Relaxed surfaces of CsNaLi6Si8O20 (Pm)

Miller indices refer to the conventional cell with roughly a = 5.1 Å, b = 9.0 Å, c = 10.3 Å, beta = 101.3°. A slab's termination, or an adsorbate's site, needn't be the most stable one. Unless it was free, the lattice is the bulk crystal's, which may come from another functional.

A (001) slab (2 Cs, 12 Li, 2 Na, 40 O and 16 Si atoms), relaxed in r2SCAN+rVV10 with the first 28 atoms held:
72
Lattice="10.3003 0 0 5.1501 9.1124 0 0 0 26.5954" pbc="T T F"
O 5.185 1.404 12.226
O 10.335 1.404 12.226
O 2.588 3.13 12.233
O 7.738 3.13 12.233
O 7.738 5.982 12.233
O 12.889 5.982 12.233
O 5.185 7.709 12.226
O 10.335 7.709 12.226
Li 1.05 0 13.299
Li 6.2 0 13.299
Li 3.617 1.936 13.294
Li 8.767 1.936 13.294
Li 6.19 2.6 13.304
Li 11.34 2.6 13.304
Li 3.606 4.556 13.304
Li 8.756 4.556 13.304
Li 6.19 6.512 13.304
Li 11.34 6.512 13.304
Li 8.767 7.176 13.294
Li 13.917 7.176 13.294
O 2.066 1.403 14.372
O 7.216 1.403 14.372
O 4.621 3.13 14.365
O 9.771 3.13 14.365
O 4.621 5.982 14.365
O 9.771 5.982 14.365
O 7.216 7.709 14.372
O 12.366 7.709 14.372
Cs 10.316 4.563 8.296
Na 7.758 0.029 9.465
O 10.286 0.016 9.938
O 10.46 9.094 9.947
O 3.85 2.214 10.032
O 6.472 2.238 10.015
O 8.99 2.22 10.015
O 11.556 2.371 10.015
O 2.638 4.562 9.953
O 7.802 4.552 9.958
O 6.389 6.774 10.022
O 11.556 6.771 10.007
O 8.992 6.856 10.021
O 14.07 6.996 10.037
Si 5.157 1.476 10.648
Si 5.163 7.635 10.649
Si 10.334 1.494 10.654
Si 2.608 3.065 10.655
Si 7.722 3.072 10.66
Si 7.703 6.049 10.655
Si 12.887 6.041 10.66
Si 10.291 7.616 10.654
Si 2.073 1.478 15.949
Si 7.245 1.496 15.944
Si 4.64 3.071 15.938
Si 9.823 3.063 15.943
Si 4.619 6.048 15.943
Si 9.804 6.041 15.939
Si 7.203 7.619 15.944
Si 12.379 7.637 15.95
O 3.468 2.108 16.57
O 8.545 2.246 16.588
O 5.982 2.352 16.58
O 11.149 2.351 16.564
O 4.585 4.55 16.645
O 9.719 4.561 16.64
O 5.982 6.73 16.571
O 8.548 6.904 16.593
O 11.067 6.863 16.573
O 13.689 6.91 16.576
O 7.059 0.019 16.65
O 7.231 9.098 16.661
Na 9.774 9.079 17.135
Cs 7.21 4.549 18.305

A (021) slab (3 Cs, 18 Li, 3 Na, 60 O and 24 Si atoms), relaxed in r2SCAN+rVV10 with the first 38 atoms held:
108
Lattice="5.1501 0 0 -1.035 22.3455 0 0 0 28.8583" pbc="T T F"
Li 3.065 21.389 12.348
Li 3.602 10.211 12.35
Si -0.026 2.064 12.624
Si -0.54 13.237 12.638
O 3.785 2.947 13
O 3.274 14.1 13.035
O 5.115 0.595 13.193
O 1.217 2.982 13.157
O -0.531 11.77 13.216
O 0.692 14.194 13.166
O 2.644 7.176 13.706
O 2.088 18.306 13.725
Si 2.552 2.702 14.064
O 2.587 9.824 14.085
Li 1.017 11.008 14.136
Si 2.031 13.885 14.074
O 2.049 20.981 14.067
Li 0.498 22.183 14.114
Cs -0.005 5.553 14.431
Na 0.381 16.739 14.425
Li 4.11 0.098 14.725
Li 3.591 11.289 14.738
O 2.562 1.292 14.772
Si 2.55 8.415 14.792
O 2.023 12.481 14.789
Si 2.03 19.577 14.782
O 2.065 15.156 15.132
O 2.623 3.941 15.15
O -0.506 21.692 15.641
O 1.202 8.127 15.677
O -0.009 10.522 15.665
O 0.678 19.261 15.668
O 3.26 19.374 15.842
O 3.77 8.181 15.877
Si -0.028 9.053 16.233
Si -0.542 20.225 16.218
Li 1.544 0.896 16.51
Li 1.007 12.074 16.508
Li 0.605 19.285 8.441
O 4.155 1.011 8.601
O 2.478 9.648 8.633
O 3.742 12.243 8.691
O 1.818 20.741 8.655
Si 2.061 22.206 9.188
Si 2.682 11.05 9.26
O -0.296 16.573 9.427
O 1.609 0.455 9.614
Li 1.432 8.489 9.688
O 1.233 11.773 9.664
O -0.055 7.506 9.816
Li 3.779 8.712 9.823
Si 0.056 0.899 9.894
O 0.17 4.739 9.949
Cs 2.184 15.011 9.943
Li 3.084 19.974 9.948
Si -0.344 12.054 9.956
O -0.445 19.177 9.96
Na 2.393 4.386 10.492
O 3.84 10.836 10.546
O 3.193 22.006 10.487
Si -0.047 6.136 10.637
Si -0.484 17.638 10.554
Li 0.624 20.408 10.683
O 0.078 2.059 10.976
O -0.414 13.295 10.983
O 2.605 8.51 11.318
O 3.269 17.459 11.443
O 2.103 19.813 11.511
O 3.697 6.06 11.579
O 1.142 6.286 11.827
O 0.66 17.551 11.764
Si 2.527 7.104 12.05
Si 2.054 18.319 12.084
Si 2.804 3.841 16.787
Si 1.922 15.131 16.793
O 4.37 4.264 17.019
O 0.531 15.975 16.952
O 3.116 16.067 17.347
O 2.647 2.369 17.416
O 1.932 13.651 17.4
O 1.757 4.892 17.485
O -0.004 9.012 17.878
O -0.473 20.346 17.878
Li 4.487 2.186 17.955
Na 3.191 7.195 18.12
O 0.51 0.703 18.247
Si -0.602 15.98 18.217
Si 0.26 4.755 18.26
O -0.098 11.688 18.332
Li 3.447 13.268 18.577
O -0.237 6.072 18.92
Si -0.253 10.244 18.914
Li 0.834 13.369 18.939
O -0.516 14.565 18.944
Cs 2.074 18.363 18.884
Si -0.418 21.599 18.863
Li 1.632 2.164 18.957
O -0.47 17.308 19.057
O 0.292 3.403 19.183
O 3.417 9.892 19.596
O 0.98 21.452 19.752
Si 2.2 10.877 19.936
Si 3.278 0.002 20.037
O 2.34 12.392 20.022
O 3.553 21.464 20.04
O 0.873 10.009 20.129
O 3.17 1.52 20.287
Li 4.18 3.138 20.41

A (11-1) slab (3 Cs, 18 Li, 3 Na, 60 O and 24 Si atoms), relaxed in r2SCAN+rVV10 with the first 40 atoms held:
108
Lattice="10.4671 0 0 -1.5216 10.5508 0 0 0 29.5565" pbc="T T F"
Si -0.113 9.139 12.525
Si 5.134 9.146 12.528
Si 4.014 3.722 12.696
Si 9.238 3.715 12.688
O -0.069 7.634 12.991
O 5.194 7.639 12.984
O 3.758 9.905 12.984
O 8.974 9.932 12.959
O 1.144 10.013 13.141
O 6.396 10.051 13.096
Li 8.864 6.672 13.542
Li 3.647 6.684 13.55
Si 2.494 9.515 13.95
Si 7.717 9.518 13.939
O 4.167 3.469 14.316
O 9.376 3.499 14.302
O 2.414 7.992 14.348
O 7.637 7.991 14.319
Cs 1.435 1.737 14.793
Li 0.673 7.012 14.795
Li 5.916 7.003 14.78
O 4.194 6.016 15.241
O 9.398 6.024 15.247
O 2.673 10.533 15.235
O 7.882 10.5 15.238
Na 6.224 1.924 15.557
Si 4.12 4.486 15.611
Si 9.34 4.49 15.607
Li 2.959 7.329 16.035
Li 8.175 7.337 16.024
O 7.975 4.019 16.397
O 2.759 4.054 16.406
O 5.396 3.974 16.532
O 0.142 4.028 16.555
O 1.413 6.383 16.603
O 6.638 6.368 16.577
Si 2.6 10.29 16.863
Si 7.82 10.284 16.86
Si 1.48 4.866 17.031
Si 6.704 4.859 17.023
O 7.419 6.44 8.236
O 2.368 6.202 8.479
Si 7.456 7.945 8.5
Si 2.221 7.714 8.636
O 0.848 8.507 8.616
O 6.086 8.767 8.578
O 8.707 8.896 8.788
O 3.437 8.719 8.911
Li 1.402 4.657 9.102
Li 6.066 5.485 9.204
Si 4.892 8.338 9.649
Si -0.447 8.322 9.664
O 1.603 2.877 9.753
O 6.742 2.088 10.041
O 4.877 6.808 10.013
O -0.744 6.852 10.082
Cs 3.918 0.979 10.151
Li 8.418 5.569 10.595
Li 3.219 5.751 10.736
O 6.696 4.757 10.757
O -0.068 9.335 10.875
O 5.16 9.351 10.883
Na 8.399 0.91 11.026
O 1.472 5.094 11.053
Si 6.652 3.188 11.165
Si 1.426 3.482 11.207
Li 5.565 6.101 11.729
Li 0.128 6.209 11.69
O 0.055 2.969 12.002
O 5.267 2.921 12.056
O 2.636 2.971 12.246
O 7.903 2.874 12.253
O 9.111 5.245 12.311
O 4.013 5.261 12.332
O 2.754 0.463 17.344
O 2.686 8.774 17.314
O 7.848 8.758 17.276
O 7.984 0.519 17.369
O 5.373 0.63 17.435
O 0.145 0.536 17.532
Li 1.144 7.84 17.826
Li 6.323 7.863 17.795
Si 1.514 0.111 18.406
Si 6.698 0.202 18.4
O 1.594 4.665 18.676
O 6.866 4.695 18.668
O -0.091 9.062 18.661
O 5.148 9.157 18.677
Li 8.647 8.341 18.881
Li 3.445 8.349 18.972
Na 4.071 1.691 19.306
Cs 9.39 2.52 19.358
O 1.838 7.197 19.62
O 7.083 7.232 19.599
O 1.783 0.988 19.692
O 6.636 1.144 19.659
Si 1.784 5.655 19.926
Si 7.026 5.692 19.919
Li 0.598 8.598 20.296
Li 5.838 8.579 20.265
O 3.152 5.172 20.759
O 8.392 5.238 20.771
O 5.774 5.286 20.946
O 0.523 5.264 20.957
Si -0.796 6.149 21.037
Si 4.417 6.11 20.972
O 4.391 7.637 21.069
O -0.792 7.663 21.234

A (011) slab (2 Cs, 12 Li, 2 Na, 40 O and 16 Si atoms), relaxed in r2SCAN+rVV10 with the first 34 atoms held:
72
Lattice="5.1501 0 0 2.0576 13.6787 0 0 0 31.2571" pbc="T T F"
O 5.115 3.989 12.563
O 6.352 11.92 12.638
Si 2.552 6.261 12.753
O 3.77 12.032 12.813
Si 5.122 12.971 12.887
O 2.623 7.772 13.41
Li 1.533 3.547 13.671
O 2.562 5.133 13.855
O 3.084 2.388 13.992
Li 4.11 3.982 14.174
O 5.181 13.414 14.48
Si 2.552 8.256 14.986
Si 3.065 1.268 15.1
O 6.367 9.198 15.101
O 3.785 9.327 15.198
O 5.679 3.544 15.275
Li 1.544 5.285 15.632
Na 3.474 12.134 15.623
O 1.713 1.236 16.04
O 2.562 7.033 15.982
O 4.295 1.397 16.172
Si 5.124 9.309 16.157
Si 0.493 2.322 16.271
O 5.157 10.842 16.778
Li 4.11 6.588 17.091
O 5.115 8.189 17.265
O 5.679 5.444 17.402
Li 1.533 7.038 17.579
O 0.586 2.806 17.846
Si 5.124 11.286 18.37
Si 5.643 4.317 18.504
O 3.785 12.241 18.46
O 6.367 12.322 18.599
O 3.084 6.589 18.695
O 4.265 3.143 8.078
O 3.019 0.666 8.859
Si 3.193 2.219 8.97
O 1.709 2.921 9.167
Si 5.308 3.382 9.356
Li 2.651 11.339 9.423
O 5.283 4.845 9.991
Li 1.92 0.29 10.344
Li 4.272 0.357 10.338
O 4.317 2.397 10.29
O 2.569 12.879 10.526
O 2.643 10.378 10.965
Si 5.125 5.247 11.59
O 3.783 6.162 11.688
Si 2.553 11.771 11.729
O 3.09 0.468 11.82
O 1.192 6.287 11.861
Cs 5.149 9.097 12.083
Li 3.914 2.322 12.269
Li 4.314 8.444 18.972
Cs 3.098 1.321 19.19
O 4.354 4.361 19.534
O 5.108 10.107 19.453
O 1.71 4.428 19.614
Si 2.566 12.57 19.566
Si 3.058 5.346 19.657
O 0.549 0.387 20.042
O 2.613 11.409 20.676
O 3.911 8.14 20.972
Li 3.965 10.358 20.989
Li 6.261 10.594 20.973
O 3.091 5.668 21.312
Na 5.574 4.786 21.547
Si 2.943 7.176 21.91
O 1.325 7.391 22.057
Si 5.069 8.309 22.259
O 5.343 9.817 22.42
O 3.992 7.372 23.177

A (13-1) slab (5 Cs, 30 Li, 5 Na, 100 O and 40 Si atoms), relaxed in r2SCAN+rVV10 with the first 67 atoms held:
180
Lattice="10.66 0 0 4.4823 17.3683 0 0 0 28.7954" pbc="T T F"
Li 6.832 3.167 12.141
Si 9.813 3.997 12.121
Si 12.05 12.678 12.135
Si 9.062 1.076 12.171
Na 2.51 7.024 12.243
Si 11.307 9.749 12.181
Li 9.084 11.839 12.156
O 8.313 4.443 12.301
O 10.554 13.133 12.332
O 7.565 1.457 12.49
O 9.807 10.111 12.498
O 3.619 3.499 12.826
O 4.657 7.967 12.825
O 5.827 12.173 12.848
O 6.955 16.674 12.839
O 9.748 0.197 13.388
O 10.762 4.382 13.398
O 12.023 8.838 13.362
O 13.032 13.04 13.41
O 6.85 6.628 13.648
O 9.104 15.316 13.677
O 6.115 3.64 13.835
O 8.344 12.297 13.844
Si 4.605 4.059 14.009
Li 7.59 4.914 13.998
O 4.333 5.683 13.986
Si 5.346 6.981 13.96
Si 6.84 12.734 14.02
Li 9.82 13.59 14.016
O 6.607 14.352 14.005
Si 7.593 15.66 13.973
Cs 1.515 1.796 14.373
Li 6.845 1.798 14.375
Li 9.075 10.468 14.366
O 11.538 6.574 14.507
O 13.75 15.259 14.536
Li 8.326 7.362 14.726
Si 11.307 8.193 14.706
Li 10.578 16.035 14.742
Si 13.544 16.873 14.72
Si 10.556 5.272 14.757
Na 4.005 11.219 14.829
Si 12.801 13.945 14.766
O 9.807 8.639 14.887
O 12.048 17.329 14.918
O 9.06 5.653 15.076
O 11.301 14.307 15.084
O 3.967 3.501 15.424
O 5.113 7.695 15.412
O 6.151 12.163 15.411
O 7.322 16.369 15.434
O 13.517 13.034 15.948
O 11.242 4.393 15.974
O 12.256 8.578 15.983
O 14.526 17.235 15.996
O 8.344 10.824 16.234
O 6.115 2.144 16.263
O 7.61 7.836 16.421
O 9.838 16.493 16.43
Si 6.84 11.177 16.546
Li 6.832 0.417 16.601
O 3.619 1.179 16.591
Si 4.605 2.488 16.558
Si 6.099 8.254 16.595
Li 9.084 9.11 16.584
O 5.827 9.878 16.572
Si 8.334 16.93 16.606
Na 10.405 2.573 8.184
O 9.113 0.835 8.304
O 9.581 4.572 8.339
O 6.346 6.909 8.342
O 11.344 9.47 8.338
O 11.692 13.386 8.347
Li 9.798 13.704 8.258
Li 7.329 1.87 8.38
Li 7.644 5.022 8.41
Li 9.669 10.528 8.425
Cs 13.513 11.147 8.37
O 8.693 15.494 8.373
O 6.25 3.516 8.62
O 8.47 12.189 8.637
Li 8.039 7.662 8.989
Li 10.319 16.353 8.963
O 10.823 6.864 9.253
O 13.065 15.584 9.269
Si 10.731 8.501 9.429
Si 12.96 17.243 9.393
O 6.921 0.355 9.498
Si 9.841 5.559 9.563
O 9.177 8.994 9.573
Si 12.013 14.312 9.592
Si 5.296 3.863 9.799
Si 5.743 6.839 9.762
Si 7.551 12.553 9.835
Si 8.097 15.514 9.803
O 3.612 3.702 9.996
O 8.405 6.136 10.013
O 5.85 12.396 10.039
O 4.338 7.725 10.207
O 10.685 14.962 10.19
O 6.685 16.419 10.153
O 5.561 5.354 10.46
O 7.822 14.034 10.507
O 12.748 13.392 10.83
O 9.219 0.117 10.881
O 10.536 4.727 10.852
O 6.591 7.825 10.944
O 11.505 8.741 10.921
O 8.882 16.533 10.983
Li 6.338 0.796 11.14
O 5.417 2.668 11.06
O 7.655 11.347 11.09
Li 8.578 9.469 11.172
O 2.95 1.438 11.39
Si 3.789 2.82 11.363
Si 5.169 8.494 11.384
O 5.185 10.113 11.378
Si 6.032 11.482 11.39
Si 7.436 17.189 11.383
Cs 4.445 14.964 11.576
Li 7.659 6.104 11.699
Li 9.921 14.862 11.835
O 10.035 2.374 12.001
O 12.26 11.06 11.992
Li 8.26 6.106 16.933
Li 10.533 14.823 17.016
O 10.646 2.142 17.238
Cs 3.082 5.967 17.169
O 12.947 10.828 17.224
Si 12.113 9.434 17.345
Si 9.877 0.719 17.361
Si 10.717 3.764 17.362
Si 13.01 12.456 17.366
Li 7.362 2.758 17.566
Li 9.584 11.414 17.562
Na 5.902 14.473 17.587
O 8.253 0.859 17.699
O 10.494 9.584 17.684
O 9.295 4.448 17.803
O 11.598 13.13 17.837
O 4.404 3.321 17.935
O 6.649 12.098 17.881
O 7.64 16.245 17.945
O 5.439 7.641 17.977
O 10.446 6.893 18.339
O 12.685 15.561 18.365
O 11.495 4.441 18.636
O 7.523 6.087 18.619
O 13.837 13.139 18.603
O 9.788 14.813 18.733
O 12.334 8.629 18.762
O 14.582 17.28 18.775
Si 10.133 5.405 19.004
Si 10.641 8.404 18.965
Si 12.464 14.076 19.034
Si 12.9 17.077 18.982
O 6.792 3.231 19.191
Si 6.144 6.661 19.185
O 9.022 11.94 19.169
Si 8.372 15.388 19.208
Si 5.231 3.678 19.349
Si 7.472 12.398 19.338
O 5.116 5.343 19.404
O 7.333 14.068 19.388
Li 7.879 4.601 19.71
Li 10.185 13.255 19.703
O 9.698 8.764 20.147
O 7.467 0.054 20.166
Li 6.464 1.758 20.389
O 9.494 5.409 20.414
Li 8.562 10.401 20.387
O 11.823 14.017 20.44
Li 10.587 15.885 20.397
O 4.684 2.754 20.521
Li 8.334 7.188 20.453
O 6.41 7.528 20.485
Cs 4.674 9.786 20.454
O 6.884 11.5 20.491
O 8.598 16.316 20.474
Na 3.41 1.009 20.69

A (130) slab (4 Cs, 24 Li, 4 Na, 80 O and 32 Si atoms), relaxed in r2SCAN+rVV10 with the first 50 atoms held:
144
Lattice="10.407 0 0 -3.0547 17.6754 0 0 0 26.7224" pbc="T T F"
Li 3.191 7.305 11.648
Li 1.654 16.13 11.663
O 7.146 3.9 11.882
O 6.349 8.132 11.875
O 5.673 12.714 11.867
O 4.855 16.957 11.895
Li 3.698 4.142 12.027
Li 2.17 12.962 12.017
O 0.216 4.483 12.233
O -0.462 8.778 12.236
O -1.349 13.279 12.207
O -2.02 17.592 12.25
Li 4.21 0.963 12.397
Li 2.672 9.808 12.378
O 4.939 2.734 12.844
O 3.422 11.568 12.815
O 7.368 1.551 13.021
Si 6.49 2.933 13.047
O 3.921 8.53 13.003
O 5.873 10.401 13
Si 4.968 11.777 13.034
O 2.404 17.34 13.013
Si 5.472 8.803 13.084
Si 3.95 17.632 13.095
Cs 8.394 6.302 13.327
O 0.556 2.173 13.423
O -1.001 11.011 13.395
Si 0.905 3.769 13.55
Si -0.627 12.609 13.536
Si 1.41 0.79 13.596
Si -0.113 9.638 13.587
O 0.918 12.91 13.624
O 2.448 4.08 13.654
O 2.954 1.008 13.82
O 1.429 9.876 13.813
Na 6.674 15.897 13.782
Li 3.691 2.78 14.266
Li 2.173 11.631 14.251
O 6.892 3.607 14.498
O 6.128 8.226 14.484
O 5.331 12.458 14.477
O 4.654 17.04 14.47
Li 2.68 8.468 14.63
Li 1.151 17.288 14.619
O -0.802 8.809 14.835
O -1.48 13.104 14.839
O -2.367 17.604 14.81
O 0.017 4.243 14.853
Li 3.191 5.289 14.999
Li 1.654 14.134 14.981
O 1.399 13.626 8.15
O 3.348 4.437 8.432
O -0.059 11.316 8.372
Li 5.009 3.083 8.561
O 2.372 10.165 8.706
Si 0.164 12.909 8.666
O 4.334 1.22 8.779
Na 8.54 6.961 8.902
Si 0.849 10.106 8.88
Li 3.601 11.964 8.889
Li 2.894 17.658 9.006
O 6.652 3.685 9.244
O 4.831 17.369 9.247
O 5.418 12.285 9.278
Li 4.291 5.815 9.383
O 7.098 8.572 9.393
O 1.608 0.38 9.533
O 0.717 4.284 9.544
O -0.081 8.997 9.542
Si 2.414 4.092 9.623
Li 3.363 8.795 9.636
O -1.023 13.33 9.61
Si 3.107 1.148 9.739
Li 2.256 14.478 9.797
O 4.62 7.55 9.98
Na 6.829 10.753 10.073
Cs 9.088 1.958 10.238
O 2.676 2.637 10.346
O 6.99 6.129 10.327
Si 6.208 7.631 10.312
O 2.863 16.129 10.292
O 5.262 14.858 10.373
Si 4.468 16.31 10.364
Si 6.376 4.562 10.532
O 3.291 13.071 10.467
Si 4.914 13.25 10.453
O -0.026 6.659 10.707
O -1.491 15.584 10.784
O 4.844 4.825 10.868
Si 0.717 5.212 10.897
O 2.357 5.314 10.884
Si -1.257 17.16 10.902
O 3.371 0.04 11.027
Si 0.395 8.232 10.986
O 1.946 8.509 11.036
Si -0.703 14.182 11.034
O 0.854 14.389 11.167
O 4.519 3.708 15.637
O 2.975 12.606 15.633
Si 6.095 4.26 15.735
O 6.195 5.882 15.713
Si 4.552 13.116 15.707
O 4.747 14.741 15.725
O 3.964 7.427 15.79
Si 5.61 7.397 15.757
Si 4.115 16.244 15.75
O 2.474 16.275 15.822
O 1.524 8.167 16.013
O -2.056 15.341 16.048
O -0.457 6.449 16.185
Si -0.062 8.092 16.196
Si -1.171 13.927 16.236
Si -1.658 16.963 16.187
O -0.068 17.111 16.154
Si 0.373 5.001 16.299
O 1.979 5.26 16.413
O 0.426 14.161 16.374
O 5.405 1.228 16.469
O 3.83 10.106 16.453
Cs 7.689 10.567 16.474
Si 4.809 2.684 16.99
Si 3.253 11.549 16.99
Na 9.925 1.842 17.1
O 5.692 8.284 17.133
Si 4.021 8.596 17.105
O 4.258 17.097 17.145
O 6.236 3.563 17.215
Li 2.218 6.898 17.188
O 4.71 12.439 17.199
Li 0.772 15.769 17.153
Si 2.588 17.442 17.151
O 0.055 3.945 17.451
O -0.498 8.911 17.478
O -1.625 13.118 17.529
O -2.275 17.637 17.492
Li 2.012 3.789 17.709
Li 0.399 12.609 17.706
Li 2.978 0.576 17.858
O 3.528 2.527 17.871
Li 1.327 9.39 17.93
O 1.989 11.48 17.895
O 3.089 8.255 18.293
O 1.659 17.048 18.326
Cs 6.848 15.065 18.675

A (120) slab (4 Cs, 24 Li, 4 Na, 80 O and 32 Si atoms), relaxed in r2SCAN+rVV10 with the first 53 atoms held:
144
Lattice="10.407 0 0 -2.0365 13.6009 0 0 0 29.7768" pbc="T T F"
O 3.422 11.589 12.483
O 0.216 2.867 12.639
Li 3.191 5.748 12.605
Si 4.968 11.86 12.619
O 4.939 1.032 12.905
O 5.331 13.438 12.852
O 6.349 6.516 12.986
Na 7.693 10.025 12.962
Si 6.49 1.189 13.142
Si -0.627 12.581 13.271
O 0.556 0.371 13.365
O -0.462 7.082 13.465
O 0.918 12.753 13.533
Si 0.905 1.913 13.795
Li 2.672 8.065 13.801
O 5.673 11.015 13.856
O 2.448 2.199 13.957
Li 2.17 11.23 14.05
Cs 8.394 4.443 14.062
O 3.921 6.691 14.17
Li 3.691 0.806 14.309
Si 5.472 6.944 14.302
O -1.349 11.504 14.297
O 5.873 8.528 14.525
O 3.422 9.709 14.566
O 6.892 1.573 14.695
Si 4.968 9.872 14.822
Si -0.113 7.667 14.955
O -1.001 9.052 15.03
O 0.017 2.129 15.165
O 1.429 7.858 15.222
Li 3.191 3.128 15.509
Si -0.627 10.593 15.474
O 6.128 6.109 15.566
O 0.918 10.871 15.617
Li 2.68 6.319 15.755
O 4.441 1.736 15.866
Si 5.986 2.006 16.002
O -0.802 6.615 16.022
Li 2.173 9.496 15.988
O 6.349 3.585 16.234
Na 8.711 0.172 16.344
O 3.921 4.78 16.287
O 5.331 10.264 16.369
Si 5.472 4.937 16.525
Si 0.392 2.728 16.653
O -0.462 4.119 16.748
O -1.48 10.829 16.847
O 1.936 2.9 16.915
O 6.691 1.162 17.238
Si -0.113 5.661 17.178
Li 1.654 11.813 17.184
O 1.429 5.947 17.34
O -0.152 7.939 8.508
Li 3.851 12.822 8.602
O 4.289 0.335 8.702
Li 4.92 2.213 8.758
Li 3.121 9.378 8.759
O 5.78 12.525 8.858
O 3.35 3.447 8.982
O 4.395 7.992 9
O -0.444 12.961 9.277
O 6.379 9.838 9.393
Na 8.917 6.452 9.468
O 3.901 10.895 9.499
Si 3.076 0.062 9.647
O 6.524 2.603 9.632
Si 5.764 8.395 9.568
Si 0.306 8.768 9.747
Si 5.453 11.246 9.698
O -0.426 10.28 9.882
O 0.685 3.171 9.996
Si 2.357 2.932 10.058
O 1.862 9.042 10.085
Cs 9.125 0.897 10.227
Li 4.106 4.654 10.246
O 6.688 7.411 10.449
Si -0.24 11.758 10.394
O 2.643 1.389 10.557
Li 3.01 7.522 10.591
O 1.324 12.332 10.684
Li 2.646 10.739 10.829
Si 6.336 3.275 11.042
O 6.972 4.883 11.036
O -0.368 7.936 11.077
O 4.466 6.236 11.156
O 5.844 11.362 11.331
Si 6.027 6.162 11.423
Si 0.694 3.897 11.479
O 2.341 3.943 11.48
O 4.864 3.547 11.574
O -0.049 5.326 11.567
O -1.045 11.936 11.802
Si 0.351 6.896 12.069
O 7.151 2.398 12.236
O 1.916 7.023 12.223
Li 2.243 13.012 12.25
Li 3.737 2.445 12.456
Li 3.132 1.547 17.545
Li 2.598 4.518 17.529
Cs 7.318 8.116 17.464
O 2.956 10.664 17.53
O 10.135 1.567 17.636
Si 4.518 10.706 17.718
O 4.974 12.296 18.046
O 5.871 5.376 18.073
Si 6.241 0.078 18.335
Si -1.147 11.385 18.345
O 4.586 0.061 18.422
O 9.481 6.025 18.546
O 0.415 11.488 18.587
O 8.38 12.73 18.607
Si 0.407 0.742 18.935
O 2.008 0.833 18.936
Li 2.08 6.615 18.917
Li 1.775 9.952 18.906
O 2.792 8.291 18.98
O 5.034 9.786 18.963
O 3.462 5.055 19.149
Si 5.002 5.701 19.399
O 8.706 10.149 19.378
O 4.327 2.481 19.562
O 5.13 7.259 19.705
Li 0.776 12.919 19.701
Si 4.14 8.616 19.782
O 6.357 0.71 19.86
Si 4.674 0.931 19.921
Si -0.553 6.208 20.151
Si -0.785 9.134 20.216
O -0.141 1.327 20.302
Si 3.77 3.846 20.307
Na 8.74 2.94 20.371
O 0.993 6.544 20.437
O 8.989 7.693 20.404
O 5.181 4.677 20.689
O 0.622 9.541 20.685
Li 1.743 1.8 20.763
Li 1.956 8.188 20.926
O 3.895 0.19 21.047
O 9.461 4.932 20.991
O 2.513 3.553 21.197
Li 1.047 4.783 21.343
O 3.774 9.035 21.261
Cs 3.971 11.694 21.952
